Relaxed structures from a DFT study of the aqueous cleavage of the Si-O bond of Si(OSiH3)2(OH)-OSiH3 (a cluster model of SiO2) by OH⁻; 3 further explicit waters

They can include metastable forms and fragments. Learned potentials proposed many of the starting structures.

The reactants' complex (17 H, 8 O and 4 Si atoms, charge -1, singlet), relaxed in B3LYP-D4 in a continuum of water:
29
pbc="F F F"
O -0.15 -0.458 0.161
Si -0.52 0.978 -0.403
O -1.99 1.513 0.092
Si -3.432 0.989 0.679
O 0.545 2.141 0.06
Si 2.04 2.301 0.726
O -0.557 1.012 -2.048
Si -0.092 0.109 -3.341
O -1.811 -2.444 -0.506
O 2.737 -1.627 2.305
O 0.095 -0.779 2.775
O 2.181 -1.562 -0.462
H 2.697 -0.87 -0.901
H -4.157 2.162 1.22
H -4.236 0.373 -0.405
H -3.225 -0.008 1.758
H 2.044 1.802 2.122
H 3.044 1.543 -0.062
H 2.389 3.74 0.716
H 1.388 0.053 -3.432
H -0.622 -1.273 -3.23
H -0.636 0.75 -4.561
H -1.183 -1.709 -0.259
H 1.836 -1.352 2.589
H 2.662 -1.637 1.325
H -0.047 -0.659 1.789
H -0.51 -1.49 3.032
H -1.784 -2.466 -1.473
H 1.296 -1.133 -0.265

The products' complex (17 H, 8 O and 4 Si atoms, charge -1, singlet), relaxed in B3LYP-D4 in a continuum of water:
29
pbc="F F F"
O 1.118 0.678 1.164
Si -0.147 -0.299 1.412
O -0.093 -1.529 0.313
Si -0.939 -2.887 -0.105
O -0.053 -0.945 2.901
Si 0.593 -2.101 3.877
O 0.969 2.118 -0.936
Si 1.877 3.401 -1.303
O -1.586 0.46 1.321
O -1.685 1.995 -0.858
O -1.803 0.038 -2.88
O 0.861 -0.189 -2.235
H 1.102 1.287 0.336
H -1.442 -3.566 1.114
H -2.083 -2.517 -0.974
H -0.021 -3.781 -0.845
H 1.786 -1.556 4.567
H 0.985 -3.283 3.071
H -0.427 -2.49 4.876
H 1.069 4.526 -1.866
H 2.929 3.09 -2.32
H 2.596 3.952 -0.112
H -1.712 1.052 0.522
H -0.695 2.14 -0.922
H -1.869 1.355 -1.582
H -2.25 -0.756 -2.55
H -0.84 -0.121 -2.705
H 0.953 0.716 -1.812
H 0.808 -0.788 -1.47

An intermediate (17 H, 8 O and 4 Si atoms, charge -1, singlet), relaxed in B3LYP-D4 in a continuum of water:
29
pbc="F F F"
O -1.552 0.398 0.191
Si 0.041 0.243 -0.368
O 0.548 1.377 0.859
Si 1.649 1.393 2.053
O 0.558 1.25 -1.61
Si 1.233 2.746 -1.601
O -0.514 -0.958 -1.579
Si -0.459 -0.908 -3.21
O 1.097 -0.922 0.274
O -2.031 -0.179 2.809
O -1.584 -3.142 -0.202
O -0.338 -2.343 2.283
H -2.168 -0.144 -0.323
H 1.647 2.749 2.664
H 3.031 1.119 1.574
H 1.339 0.413 3.129
H 0.332 3.766 -1.009
H 1.475 3.108 -3.021
H 2.535 2.777 -0.889
H -1.062 -2.173 -3.712
H -1.243 0.217 -3.786
H 0.926 -0.832 -3.744
H 1.137 -1.715 -0.28
H -1.612 0.488 3.373
H -1.868 0.128 1.881
H -1.225 -2.958 0.691
H -1.232 -2.404 -0.75
H 0.29 -1.856 1.71
H -0.949 -1.636 2.593
